Relaxed structures: In0.3125Ga0.6875As/AlAs0.75Sb0.25 on In0.3125Ga0.6875As(001)

Each layer is strained to the substrate's lattice, and an alloy is one quasirandom cell.

Bulk AlAs0.75Sb0.25, strained in its (001) plane (16 Al, 12 As and 4 Sb atoms), relaxed in r2SCAN+rVV10:
32
Lattice="8.184 0 0 0 8.184 0 0 0 11.5793" pbc="T T T"
Al 0.111 4.079 0.643
Al 0.025 0.016 0.727
Al 4.068 0.001 0.748
Al 3.975 4.093 0.666
As 2.031 0.017 2.143
As 6.155 0.025 2.136
As 2.028 4.071 2.148
Sb 6.15 4.079 2.143
Al 1.961 6.14 3.484
Al 2.038 2.038 3.567
Al 6.25 6.244 3.611
Al 6.142 1.952 3.691
As 0.049 2.03 5.035
As 4.04 2.027 5.027
Sb 4.056 6.149 5.04
As 0.065 6.154 5.04
Al 0.101 4.086 6.432
Al 0.119 0.004 6.452
Al 3.97 0.1 6.538
Al 3.986 3.985 6.517
As 2.021 0.015 7.996
Sb 6.156 0.014 7.982
As 2.022 4.075 7.991
Sb 6.155 4.076 7.983
Al 2.028 2.031 9.408
Al 2.044 6.153 9.388
Al 6.149 2.045 9.609
Al 6.134 6.138 9.584
As 0.057 2.027 10.885
As 4.033 2.027 10.887
As 0.055 6.158 10.883
As 4.033 6.157 10.885

A superlattice of the two layers (24 Al, 42 As, 15 Ga, 9 In and 6 Sb atoms), relaxed in r2SCAN:
96
Lattice="8.184 0 0 0 8.184 0 0 0 34.739" pbc="T T T"
In 0.022 4.099 0.671
In 0.063 8.175 0.713
In 4.038 0.077 0.817
Ga 4.066 4.028 0.773
As 6.069 4.15 2.171
As 2.109 4.064 2.282
As 6.171 8.105 2.262
As 2.019 0.021 2.428
Ga 6.127 6.111 3.644
In 6.156 2.059 3.722
Ga 2.059 6.106 3.708
Ga 2.039 2.074 3.767
As 4.12 6.127 5.074
As 8.158 6.113 5.065
As 4.016 2.047 5.202
As 0.085 2.057 5.232
Ga 4.1 4.125 6.51
Ga 8.179 4.133 6.53
Ga 4.097 8.143 6.506
Ga 8.181 8.133 6.527
As 6.133 4.095 7.913
As 2.053 4.195 7.854
As 2.064 8.076 7.875
As 6.119 8.18 7.935
In 2.068 2.058 9.337
Ga 6.119 2.066 9.329
Ga 2.066 6.12 9.321
Ga 6.121 6.119 9.32
As 0.011 6.13 10.646
As 4.084 6.047 10.73
As 8.083 2.047 10.765
As 4.194 2.146 10.852
In 0.008 4.131 12.305
Ga 4.097 4.141 12.289
In 4.109 8.146 12.275
In 8.176 8.139 12.289
As 2.151 4.099 13.819
As 6.041 4.22 13.773
As 6.135 8.066 13.872
As 2.059 8.183 13.863
Ga 2.087 2.04 15.221
In 6.108 2.077 15.25
Ga 2.07 6.148 15.233
Ga 6.117 6.117 15.307
As 0.026 6.136 16.646
As 0.115 2.045 16.662
As 4.067 6.155 16.698
As 3.986 2.03 16.762
Al 0.113 4.081 18.001
Al 0.022 0.012 18.05
Al 3.976 4.107 18.061
Al 4.075 8.17 18.136
As 2.016 0.003 19.49
As 6.172 0.028 19.49
As 2.018 4.084 19.515
Sb 6.161 4.073 19.507
Al 1.953 6.144 20.847
Al 2.032 2.033 20.906
Al 6.148 1.948 21.044
Al 6.262 6.246 20.958
As 0.052 2.028 22.379
As 4.036 2.024 22.361
Sb 4.062 6.149 22.377
As 0.063 6.154 22.393
Al 0.116 0.006 23.789
Al 3.986 3.983 23.848
Al 0.099 4.084 23.77
Al 3.969 0.099 23.869
As 2.02 0.015 25.318
Sb 6.154 0.015 25.308
As 2.021 4.076 25.316
Sb 6.155 4.076 25.314
Al 2.025 2.029 26.72
Al 2.039 6.155 26.704
Al 6.152 2.042 26.93
Al 6.137 6.141 26.908
As 0.061 2.019 28.201
As 4.027 2.028 28.183
As 0.059 6.167 28.205
As 4.026 6.161 28.188
Al 0.115 4.077 29.522
Al 3.966 4.092 29.53
Al 0.031 0.021 29.639
Al 4.057 0.007 29.616
As 2.055 0.032 31.049
As 6.126 0.034 31.005
As 2.033 4.066 31.02
Sb 6.14 4.082 30.987
Al 1.974 6.131 32.351
Al 6.111 1.971 32.543
Al 2.064 2.06 32.478
Al 6.214 6.242 32.451
As 0.015 2.024 33.831
As 0.039 6.16 33.808
As 4.069 2.122 33.945
Sb 4.054 6.079 33.922
